Relaxed structures from a DFT study of B at the coincidence interface of Ru(0001) with N-terminated TiN(111)

They can include metastable forms and reference structures, such as a clean host or a free molecule. Learned potentials proposed many of the starting structures, and made any amorphous part.

A periodic cell (BN52Ru96Ti39), relaxed in r2SCAN with the first 42 atoms held:
188
Lattice="10.8172 0 0 -5.4086 9.368 0 0 0 21.232" pbc="T T T"
Ti 9.142 0.447 17.533
Ti 2.053 4.12 17.533
Ti -0.006 6.266 17.526
Ti 2.904 6.96 17.526
Ti -2.039 8.423 17.533
Ti 0.849 9.133 17.526
Ti 4.146 1.973 17.613
Ti 7.047 2.635 17.568
Ti -0.863 3.334 17.613
Ti 4.995 4.84 17.568
Ti -2.886 5.515 17.568
Ti 5.872 7.684 17.613
Ti 1.249 1.207 17.658
N 6.658 4.33 18.434
N 5.812 1.442 18.498
N 8.687 2.13 18.496
N 3.737 3.673 18.496
N -1.236 5.042 18.498
N 4.58 6.506 18.498
N -3.269 7.188 18.496
N 1.652 5.78 18.646
N -0.401 7.94 18.646
N 2.496 8.638 18.646
N 2.963 0.699 18.653
N 0.832 2.946 18.653
N 5.36 9.345 18.653
Ru 1.287 4.35 20.306
Ru -1.457 8.971 20.306
Ru 3.917 9.037 20.306
Ru 2.669 1.918 20.371
Ru 5.381 1.933 20.412
Ru 8.085 2.048 20.424
Ru -0.076 2.082 20.371
Ru 3.967 4.235 20.424
Ru 6.658 4.33 20.426
Ru -1.445 4.423 20.412
Ru 2.571 6.641 20.393
Ru 5.22 6.634 20.412
Ru -2.897 6.708 20.424
Ru -0.116 6.714 20.393
Ru -4.254 8.991 20.371
Ru 1.291 9.004 20.393
Ru -0.113 0.438 1.205
Ru 2.588 0.419 1.204
Ru 5.287 0.415 1.216
Ru 8.008 0.43 1.206
Ru -1.444 2.777 1.234
Ru 1.253 2.768 1.206
Ru 3.945 2.752 1.234
Ru 6.656 2.776 1.244
Ru -2.821 5.113 1.242
Ru -0.094 5.108 1.221
Ru 2.597 5.105 1.208
Ru 5.301 5.105 1.243
Ru -4.18 7.464 1.234
Ru -1.466 7.456 1.206
Ru 1.243 7.454 1.203
Ru 3.943 7.469 1.218
Ru 2.591 1.981 3.35
Ru 5.303 1.982 3.348
Ru 7.997 1.991 3.341
Ru -1.47 4.342 3.349
Ru 1.245 4.33 3.329
Ru 3.947 4.328 3.349
Ru -2.826 6.673 3.343
Ru -0.121 6.675 3.334
Ru 2.591 6.672 3.333
Ru 5.284 6.668 3.346
Ru -4.178 9.014 3.349
Ru -1.47 9.008 3.332
Ru 1.239 9.018 3.33
Ru 3.937 9.02 3.331
Ru -0.111 1.991 3.352
Ru 6.645 4.331 3.354
Ru -0.12 0.421 5.484
Ru 2.583 0.43 5.486
Ru 5.282 0.432 5.505
Ru 7.987 0.425 5.499
Ru -1.482 2.76 5.468
Ru 1.226 2.769 5.48
Ru 3.931 2.774 5.477
Ru 6.628 2.774 5.493
Ru -2.833 5.107 5.491
Ru -0.129 5.112 5.489
Ru 2.583 5.118 5.489
Ru 5.291 5.122 5.495
Ru -4.176 7.457 5.489
Ru -1.474 7.452 5.497
Ru 1.228 7.457 5.474
Ru 3.938 7.459 5.507
Ru -0.143 1.976 7.573
Ru 2.587 1.991 7.582
Ru 5.281 1.998 7.635
Ru 7.959 1.993 7.613
Ru -1.501 4.307 7.603
Ru 1.22 4.334 7.575
Ru 3.957 4.344 7.613
Ru -2.831 6.653 7.617
Ru -0.12 6.674 7.617
Ru 2.571 6.699 7.615
Ru 5.285 6.675 7.642
Ru -4.175 9.015 7.601
Ru -1.489 9.009 7.605
Ru 1.215 9.009 7.626
Ru 3.931 9.022 7.611
Ru 6.622 4.33 7.66
Ru 1.177 2.701 9.588
Ru 2.621 5.181 9.629
Ru -0.087 0.39 9.651
Ru 7.967 0.371 9.674
Ru 2.611 0.488 9.653
Ru 5.274 0.458 9.688
Ru -1.537 2.663 9.669
Ru 3.875 2.857 9.675
Ru -2.815 5.036 9.729
Ru -0.298 5.112 9.652
Ru -4.077 7.47 9.682
Ru -1.431 7.468 9.685
Ru 1.201 7.472 9.683
Ru 3.944 7.458 9.717
Ru 6.559 2.732 9.775
Ru 5.263 5.199 9.772
B 1.177 4.346 10.897
N 6.667 4.316 11.327
N 2.507 8.595 11.447
N 5.876 1.406 11.461
N -1.204 5.091 11.543
N 4.557 6.467 11.479
N -0.358 7.9 11.457
N -0.018 0.046 11.624
N 2.934 0.699 11.625
N 8.813 2.182 11.582
N 0.943 3.06 11.629
N 3.753 3.551 11.6
N 1.673 5.604 11.558
N -3.318 7.244 11.561
Ti 4.634 0.208 12.54
Ti 7.558 0.943 12.522
Ti -0.36 1.739 12.51
Ti 5.455 3.066 12.489
Ti 8.358 3.89 12.455
Ti 6.24 6.022 12.487
Ti -1.66 6.763 12.535
Ti 4.159 8.162 12.545
Ti -3.76 8.899 12.505
Ti 2.588 2.339 12.59
Ti 3.397 5.237 12.582
Ti 1.266 7.431 12.578
Ti 0.367 4.611 12.887
N 9.176 0.48 13.836
N 7.083 2.643 13.804
N 5.028 4.799 13.821
N -2.909 5.522 13.815
N 2.931 6.958 13.828
N 5.842 7.682 13.834
N 0.857 9.125 13.814
N 1.264 1.219 13.885
N 4.198 1.918 13.851
N -0.847 3.356 13.892
N 2.097 4.084 13.928
N -0.004 6.288 13.891
N -2.062 8.42 13.853
Ti 5.827 1.421 15.032
Ti 8.75 2.173 15.03
Ti 6.658 4.324 15
Ti 4.581 6.511 15.041
Ti -3.32 7.217 15.041
Ti -0.382 7.902 15.04
Ti 2.491 8.651 15.035
Ti 2.93 0.714 15.077
Ti 0.844 2.872 15.124
Ti 3.743 3.616 15.06
Ti -1.252 5.059 15.085
Ti 1.699 5.804 15.085
Ti -5.397 9.365 15.063
N 7.501 0.955 16.236
N 5.423 3.116 16.214
N 8.32 3.842 16.227
N 6.25 6.014 16.212
N 4.589 0.245 16.258
N -0.4 1.677 16.296
N 2.504 2.389 16.301
N 0.42 4.573 16.278
N 3.343 5.29 16.254
N -1.664 6.75 16.253
N 1.261 7.463 16.273
N 4.169 8.173 16.253
N -3.743 8.902 16.287

A periodic cell (BN52Ru96Ti39), relaxed in r2SCAN with the first 42 atoms held:
188
Lattice="10.8172 0 0 -5.4086 9.368 0 0 0 21.232" pbc="T T T"
Ti 9.142 0.447 17.533
Ti 2.053 4.12 17.533
Ti -0.006 6.266 17.526
Ti 2.904 6.96 17.526
Ti -2.039 8.423 17.533
Ti 0.849 9.133 17.526
Ti 4.146 1.973 17.613
Ti 7.047 2.635 17.568
Ti -0.863 3.334 17.613
Ti 4.995 4.84 17.568
Ti -2.886 5.515 17.568
Ti 5.872 7.684 17.613
Ti 1.249 1.207 17.658
N 6.658 4.33 18.434
N 5.812 1.442 18.498
N 8.687 2.13 18.496
N 3.737 3.673 18.496
N -1.236 5.042 18.498
N 4.58 6.506 18.498
N -3.269 7.188 18.496
N 1.652 5.78 18.646
N -0.401 7.94 18.646
N 2.496 8.638 18.646
N 2.963 0.699 18.653
N 0.832 2.946 18.653
N 5.36 9.345 18.653
Ru 1.287 4.35 20.306
Ru -1.457 8.971 20.306
Ru 3.917 9.037 20.306
Ru 2.669 1.918 20.371
Ru 5.381 1.933 20.412
Ru 8.085 2.048 20.424
Ru -0.076 2.082 20.371
Ru 3.967 4.235 20.424
Ru 6.658 4.33 20.426
Ru -1.445 4.423 20.412
Ru 2.571 6.641 20.393
Ru 5.22 6.634 20.412
Ru -2.897 6.708 20.424
Ru -0.116 6.714 20.393
Ru -4.254 8.991 20.371
Ru 1.291 9.004 20.393
Ru -0.106 0.449 1.203
Ru 2.594 0.43 1.206
Ru 5.294 0.426 1.218
Ru 8.015 0.441 1.207
Ru -1.438 2.788 1.233
Ru 1.259 2.779 1.203
Ru 3.95 2.762 1.236
Ru 6.663 2.787 1.243
Ru -2.814 5.123 1.244
Ru -0.088 5.119 1.217
Ru 2.601 5.117 1.206
Ru 5.308 5.117 1.244
Ru -4.174 7.475 1.235
Ru -1.46 7.467 1.207
Ru 1.249 7.463 1.204
Ru 3.949 7.482 1.214
Ru -0.102 2.015 3.348
Ru 2.603 2.005 3.348
Ru 5.314 2.008 3.348
Ru 8.016 2.018 3.342
Ru -1.454 4.364 3.346
Ru 1.254 4.355 3.33
Ru 3.956 4.354 3.341
Ru -2.812 6.694 3.347
Ru -0.106 6.697 3.331
Ru 2.603 6.698 3.33
Ru 5.297 6.696 3.348
Ru -4.167 9.037 3.348
Ru -1.457 9.03 3.333
Ru 1.253 9.04 3.33
Ru 3.951 9.043 3.333
Ru 6.661 4.356 3.353
Ru -0.099 0.462 5.489
Ru 2.604 0.464 5.477
Ru 5.304 0.465 5.487
Ru 8.011 0.468 5.494
Ru -1.456 2.805 5.488
Ru 1.236 2.811 5.477
Ru 3.945 2.819 5.474
Ru 6.658 2.82 5.481
Ru -2.804 5.148 5.495
Ru -0.104 5.149 5.504
Ru 2.587 5.163 5.48
Ru 5.324 5.166 5.479
Ru -4.152 7.497 5.491
Ru -1.451 7.489 5.501
Ru 1.246 7.495 5.493
Ru 3.958 7.5 5.508
Ru 3.97 4.449 7.542
Ru -0.107 2.031 7.597
Ru 2.576 2.039 7.564
Ru 7.991 2.048 7.618
Ru 5.31 2.057 7.584
Ru -1.464 4.378 7.643
Ru 1.252 4.375 7.6
Ru -2.801 6.699 7.636
Ru -0.095 6.721 7.639
Ru 2.596 6.745 7.625
Ru 5.316 6.721 7.645
Ru -4.148 9.062 7.598
Ru -1.458 9.061 7.599
Ru 1.257 9.062 7.617
Ru 3.953 9.075 7.612
Ru 6.654 4.394 7.652
Ru 3.863 2.976 9.539
Ru 2.632 0.526 9.632
Ru 5.326 0.549 9.611
Ru 1.194 2.804 9.646
Ru -0.063 0.423 9.656
Ru 7.994 0.453 9.694
Ru -1.499 2.719 9.68
Ru 6.58 2.845 9.687
Ru -0.122 5.127 9.693
Ru 2.529 5.216 9.657
Ru -4.044 7.525 9.686
Ru -1.388 7.536 9.698
Ru 1.246 7.543 9.706
Ru 3.97 7.505 9.703
Ru -2.744 5.115 9.793
Ru 5.291 5.243 9.806
B 4.118 1.761 11.272
N 6.621 4.307 11.348
N 2.466 8.598 11.436
N 5.594 1.389 11.547
N 8.708 2.112 11.535
N -1.241 5.046 11.46
N 1.673 5.721 11.468
N 4.547 6.452 11.456
N -0.404 7.89 11.522
N 10.804 0 11.616
N 0.889 2.857 11.64
N 3.785 3.237 11.573
N -3.333 7.263 11.572
N 3.037 0.781 11.658
Ti 7.478 0.917 12.541
Ti -0.441 1.683 12.484
Ti 8.345 3.84 12.493
Ti 0.417 4.558 12.527
Ti 3.33 5.197 12.483
Ti 6.227 6.028 12.481
Ti -1.678 6.701 12.529
Ti 4.131 8.135 12.536
Ti -3.748 8.919 12.504
Ti 5.523 3.159 12.635
Ti 1.266 7.389 12.567
Ti 4.624 0.03 12.752
Ti 2.386 2.399 12.784
N 9.135 0.454 13.822
N 7.085 2.619 13.831
N -0.853 3.344 13.834
N 4.999 4.792 13.806
N -2.914 5.5 13.803
N 0 6.205 13.831
N 2.929 6.919 13.798
N 5.83 7.673 13.82
N 1.225 1.17 13.912
N 2.074 4.085 13.87
N -2.095 8.373 13.89
N 0.862 9.085 13.86
N 4.163 1.901 13.953
Ti 8.704 2.145 15.019
Ti 6.67 4.321 15.016
Ti -1.233 5.031 15.037
Ti 1.685 5.741 15.02
Ti 4.575 6.468 15.015
Ti -3.314 7.194 15.034
Ti 2.47 8.617 15.036
Ti 2.917 0.71 15.136
Ti 5.805 1.41 15.075
Ti 0.793 2.869 15.106
Ti 3.755 3.593 15.084
Ti -0.384 7.869 15.071
Ti 5.409 9.355 15.059
N 7.502 0.937 16.243
N 5.414 3.116 16.231
N 8.332 3.834 16.217
N 3.327 5.283 16.244
N 6.24 6.005 16.215
N -1.665 6.712 16.248
N 4.157 8.154 16.246
N 4.585 0.222 16.277
N -0.417 1.668 16.292
N 2.482 2.388 16.307
N 0.41 4.566 16.263
N 1.261 7.428 16.269
N -3.763 8.886 16.294

A slab (BN52Ru96Ti39), relaxed in r2SCAN with the first 42 atoms held:
188
Lattice="10.8172 0 0 -5.4086 9.368 0 0 0 32.32" pbc="T T F"
Ti 9.144 0.447 12.426
Ti 2.055 4.119 12.426
Ti -0.004 6.265 12.419
Ti 2.906 6.959 12.419
Ti -2.037 8.423 12.426
Ti 0.85 9.132 12.419
Ti 4.148 1.972 12.506
Ti 7.049 2.635 12.461
Ti -0.861 3.333 12.506
Ti 4.997 4.84 12.461
Ti -2.885 5.514 12.461
Ti 5.874 7.683 12.506
Ti 1.251 1.207 12.551
N 6.66 4.33 13.327
N 5.814 1.442 13.391
N 8.689 2.129 13.389
N 3.739 3.672 13.389
N -1.234 5.041 13.391
N 4.582 6.506 13.391
N -3.267 7.187 13.389
N 2.965 0.698 13.546
N 0.834 2.946 13.546
N 1.654 5.78 13.539
N -0.399 7.939 13.539
N 2.498 8.637 13.539
N 5.362 9.345 13.546
Ru 1.289 4.349 15.199
Ru -1.455 8.971 15.199
Ru 3.919 9.037 15.199
Ru 2.671 1.917 15.264
Ru 5.382 1.933 15.306
Ru 8.087 2.047 15.318
Ru -0.074 2.081 15.264
Ru 3.969 4.234 15.318
Ru 6.66 4.33 15.319
Ru -1.444 4.422 15.306
Ru 2.573 6.64 15.287
Ru 5.222 6.634 15.306
Ru -2.895 6.707 15.318
Ru -0.114 6.713 15.287
Ru -4.252 8.99 15.264
Ru 1.293 9.004 15.287
B 1.251 1.206 6.162
N 0.197 0.19 6.446
N 2.658 0.802 6.446
N 0.898 2.628 6.446
N 5.768 1.433 6.476
N 8.716 2.156 6.542
N 3.749 3.635 6.542
N 6.659 4.329 6.479
N -1.204 5.006 6.476
N 1.655 5.744 6.473
N 4.597 6.549 6.476
N -3.304 7.197 6.542
N -0.43 7.956 6.473
N 2.528 8.656 6.473
Ti 4.507 0.25 7.201
Ti 0.451 4.505 7.201
Ti 1.251 7.452 7.234
Ti 4.203 8.233 7.201
Ti 7.425 0.948 7.264
Ti 5.432 3.138 7.277
Ti 8.305 3.862 7.277
Ti 3.348 5.357 7.264
Ti 6.241 5.988 7.277
Ti -1.612 6.684 7.264
Ti -0.586 1.732 7.5
Ti 2.624 2.535 7.5
Ti -3.695 8.722 7.5
N 0.003 6.245 8.722
N 2.921 6.974 8.722
N 0.83 9.137 8.722
N 9.169 0.479 8.756
N 4.144 1.922 8.758
N 7.052 2.65 8.767
N -0.815 3.354 8.758
N 2.07 4.082 8.756
N 5.009 4.829 8.767
N -2.899 5.509 8.767
N 5.832 7.712 8.759
N -2.078 8.428 8.756
N 1.251 1.207 8.928
Ti 5.787 1.44 9.912
Ti 6.659 4.33 9.9
Ti -1.219 5.019 9.912
Ti 1.689 5.783 9.891
Ti 4.593 6.53 9.912
Ti -0.414 7.907 9.891
Ti 2.478 8.666 9.891
Ti 0.022 0.013 9.999
Ti 2.899 0.74 10
Ti 8.706 2.153 9.969
Ti 0.831 2.867 10
Ti 3.751 3.645 9.969
Ti -3.296 7.19 9.969
N 4.585 0.235 11.139
N 7.482 0.953 11.127
N 5.412 3.125 11.112
N 8.326 3.851 11.112
N 0.425 4.58 11.138
N 3.324 5.306 11.127
N 6.241 6.013 11.112
N -1.644 6.73 11.126
N 1.251 7.452 11.123
N 4.151 8.174 11.138
N -0.417 1.691 11.194
N 2.504 2.409 11.194
N -3.743 8.889 11.194
Ru -0.105 0.438 17.336
Ru 2.594 0.418 17.336
Ru 5.295 0.414 17.346
Ru 8.016 0.43 17.336
Ru 1.261 2.765 17.336
Ru -0.085 5.107 17.347
Ru 2.602 5.104 17.336
Ru -1.46 7.456 17.336
Ru 1.25 7.452 17.333
Ru 3.948 7.469 17.347
Ru -1.436 2.776 17.364
Ru 3.951 2.75 17.363
Ru 6.664 2.775 17.374
Ru -2.815 5.112 17.374
Ru 5.309 5.103 17.374
Ru -4.173 7.465 17.364
Ru -0.097 1.992 19.491
Ru 2.604 1.98 19.491
Ru 5.313 1.983 19.484
Ru 8.015 1.994 19.484
Ru -1.454 4.337 19.484
Ru 1.256 4.327 19.472
Ru 3.958 4.322 19.485
Ru 6.659 4.329 19.495
Ru -2.814 6.672 19.485
Ru -0.105 6.671 19.466
Ru 2.603 6.668 19.466
Ru 5.3 6.667 19.484
Ru -4.165 9.015 19.491
Ru -1.459 9.009 19.472
Ru 1.252 9.015 19.466
Ru 3.954 9.02 19.471
Ru -0.105 0.426 21.64
Ru 2.602 0.426 21.64
Ru 5.306 0.424 21.637
Ru 8.009 0.423 21.632
Ru -1.454 2.769 21.634
Ru 1.249 2.771 21.64
Ru 3.952 2.767 21.634
Ru 6.658 2.767 21.638
Ru -2.806 5.113 21.639
Ru -0.101 5.113 21.637
Ru 2.597 5.112 21.632
Ru 5.303 5.112 21.638
Ru -4.161 7.455 21.634
Ru -1.453 7.455 21.633
Ru 1.248 7.453 21.626
Ru 3.95 7.454 21.636
Ru -0.105 1.987 23.771
Ru 2.599 1.988 23.77
Ru 5.303 1.988 23.768
Ru 8.009 1.987 23.768
Ru -1.457 4.33 23.768
Ru 1.247 4.33 23.766
Ru 3.95 4.329 23.768
Ru 6.655 4.33 23.77
Ru -2.809 6.673 23.768
Ru -0.105 6.673 23.767
Ru 2.598 6.671 23.767
Ru 5.303 6.672 23.768
Ru -4.162 9.014 23.77
Ru -1.457 9.014 23.766
Ru 1.248 9.013 23.767
Ru 3.951 9.014 23.766
Ru -0.103 0.427 25.817
Ru 2.6 0.428 25.816
Ru 5.307 0.425 25.814
Ru 8.009 0.425 25.814
Ru -1.456 2.769 25.813
Ru 1.247 2.768 25.816
Ru 3.952 2.768 25.813
Ru 6.657 2.768 25.812
Ru -2.807 5.112 25.812
Ru -0.103 5.114 25.814
Ru 2.599 5.112 25.813
Ru 5.303 5.111 25.812
Ru -4.162 7.453 25.813
Ru -1.455 7.454 25.814
Ru 1.248 7.453 25.811
Ru 3.949 7.452 25.814

A slab (BN52Ru96Ti39), relaxed in r2SCAN with the first 42 atoms held:
188
Lattice="10.8172 0 0 -5.4086 9.368 0 0 0 32.32" pbc="T T F"
Ti 9.144 0.447 12.426
Ti 2.055 4.119 12.426
Ti -0.004 6.265 12.419
Ti 2.906 6.959 12.419
Ti -2.037 8.423 12.426
Ti 0.85 9.132 12.419
Ti 4.148 1.972 12.506
Ti 7.049 2.635 12.461
Ti -0.861 3.333 12.506
Ti 4.997 4.84 12.461
Ti -2.885 5.514 12.461
Ti 5.874 7.683 12.506
Ti 1.251 1.207 12.551
N 6.66 4.33 13.327
N 5.814 1.442 13.391
N 8.689 2.129 13.389
N 3.739 3.672 13.389
N -1.234 5.041 13.391
N 4.582 6.506 13.391
N -3.267 7.187 13.389
N 2.965 0.698 13.546
N 0.834 2.946 13.546
N 1.654 5.78 13.539
N -0.399 7.939 13.539
N 2.498 8.637 13.539
N 5.362 9.345 13.546
Ru 1.289 4.349 15.199
Ru -1.455 8.971 15.199
Ru 3.919 9.037 15.199
Ru 2.671 1.917 15.264
Ru 5.382 1.933 15.306
Ru 8.087 2.047 15.318
Ru -0.074 2.081 15.264
Ru 3.969 4.234 15.318
Ru 6.66 4.33 15.319
Ru -1.444 4.422 15.306
Ru 2.573 6.64 15.287
Ru 5.222 6.634 15.306
Ru -2.895 6.707 15.318
Ru -0.114 6.713 15.287
Ru -4.252 8.99 15.264
Ru 1.293 9.004 15.287
N 0.007 0.008 6.517
N 2.911 0.729 6.517
N 5.825 1.448 6.505
N 8.743 2.166 6.507
N 0.835 2.884 6.517
N 3.744 3.607 6.507
N 6.66 4.33 6.498
N -1.244 5.047 6.505
N 1.667 5.767 6.502
N 4.582 6.494 6.505
N -3.325 7.216 6.507
N -0.417 7.935 6.502
N 2.503 8.655 6.503
Ti 1.251 7.452 7.243
Ti 4.576 0.246 7.26
Ti 7.489 0.969 7.253
Ti -0.415 1.687 7.272
Ti 2.5 2.409 7.272
Ti 5.411 3.13 7.252
Ti 8.322 3.848 7.252
Ti 0.421 4.567 7.26
Ti 3.335 5.292 7.253
Ti 6.246 6.011 7.252
Ti -1.662 6.728 7.253
Ti 4.165 8.176 7.26
Ti -3.741 8.892 7.272
N 9.162 0.487 8.803
N 1.251 1.207 8.825
N 4.157 1.929 8.804
N 7.078 2.651 8.793
N -0.827 3.362 8.804
N 2.081 4.084 8.803
N 4.997 4.807 8.793
N -2.913 5.531 8.793
N 0.001 6.249 8.787
N 2.918 6.971 8.787
N 5.832 7.697 8.804
N -2.081 8.418 8.803
N 0.834 9.136 8.787
Ti 0.008 0.006 9.946
Ti 2.913 0.731 9.946
Ti 5.809 1.436 9.916
Ti 8.737 2.157 9.916
Ti 0.833 2.884 9.945
Ti 3.74 3.617 9.917
Ti 6.66 4.33 9.888
Ti -1.226 5.04 9.916
Ti 1.672 5.783 9.905
Ti 4.578 6.513 9.916
Ti -3.315 7.215 9.917
Ti -0.405 7.922 9.905
Ti 2.486 8.652 9.905
N 4.578 0.24 11.142
N 7.492 0.962 11.126
N 5.406 3.124 11.11
N 8.33 3.847 11.11
N 0.425 4.572 11.142
N 3.327 5.293 11.126
N 6.242 6.018 11.11
N -1.657 6.735 11.126
N 1.251 7.452 11.138
N 4.159 8.178 11.142
N -0.404 1.688 11.176
N 2.495 2.399 11.176
N -3.747 8.902 11.176
Ru -0.104 0.438 17.335
Ru 2.595 0.419 17.336
Ru 5.296 0.414 17.346
Ru 8.018 0.43 17.341
Ru 1.261 2.767 17.337
Ru -0.084 5.107 17.347
Ru 2.603 5.104 17.334
Ru -1.459 7.457 17.336
Ru 1.252 7.453 17.335
Ru 3.949 7.47 17.348
Ru -1.436 2.775 17.369
Ru 3.953 2.751 17.366
Ru 6.664 2.775 17.377
Ru -2.813 5.113 17.373
Ru 5.31 5.102 17.373
Ru -4.173 7.465 17.364
Ru -0.094 1.994 19.496
Ru 2.606 1.983 19.489
Ru 5.316 1.985 19.49
Ru 8.018 1.994 19.483
Ru -1.45 4.337 19.489
Ru 1.258 4.327 19.472
Ru 3.96 4.323 19.485
Ru 6.66 4.33 19.499
Ru -2.811 6.673 19.482
Ru -0.101 6.672 19.465
Ru 2.606 6.669 19.466
Ru 5.301 6.667 19.482
Ru -4.162 9.015 19.488
Ru -1.458 9.009 19.47
Ru 1.256 9.016 19.472
Ru 3.955 9.021 19.477
Ru -0.101 0.428 21.627
Ru 2.606 0.427 21.633
Ru 5.309 0.425 21.623
Ru 8.013 0.426 21.643
Ru -1.451 2.77 21.645
Ru 1.251 2.773 21.641
Ru 3.957 2.769 21.636
Ru 6.662 2.769 21.648
Ru -2.803 5.114 21.625
Ru -0.097 5.114 21.639
Ru 2.601 5.114 21.633
Ru 5.307 5.112 21.64
Ru -4.156 7.457 21.627
Ru -1.45 7.457 21.625
Ru 1.253 7.454 21.629
Ru 3.952 7.456 21.638
Ru -0.097 1.985 23.772
Ru 2.603 1.989 23.764
Ru 5.306 1.984 23.77
Ru 8.014 1.989 23.77
Ru -1.454 4.337 23.769
Ru 1.249 4.33 23.767
Ru 3.957 4.33 23.769
Ru 6.663 4.336 23.771
Ru -2.805 6.681 23.768
Ru -0.101 6.674 23.761
Ru 2.603 6.676 23.768
Ru 5.309 6.674 23.762
Ru -4.152 9.013 23.77
Ru -1.457 9.013 23.767
Ru 1.246 9.015 23.767
Ru 3.962 9.015 23.767
Ru -0.066 0.41 25.816
Ru 2.606 0.431 25.815
Ru 5.277 0.407 25.813
Ru 1.25 2.769 25.82
Ru 3.959 2.768 25.816
Ru -0.102 5.114 25.818
Ru 2.603 5.114 25.809
Ru 5.309 5.111 25.816
Ru -2.803 5.152 25.811
Ru -4.158 7.454 25.811
Ru -1.449 7.455 25.813
Ru 1.253 7.457 25.815
Ru 3.953 7.457 25.817
Ru 8.014 0.32 25.872
Ru -1.359 2.824 25.871
Ru 6.569 2.824 25.872
B 8.013 1.989 26.987
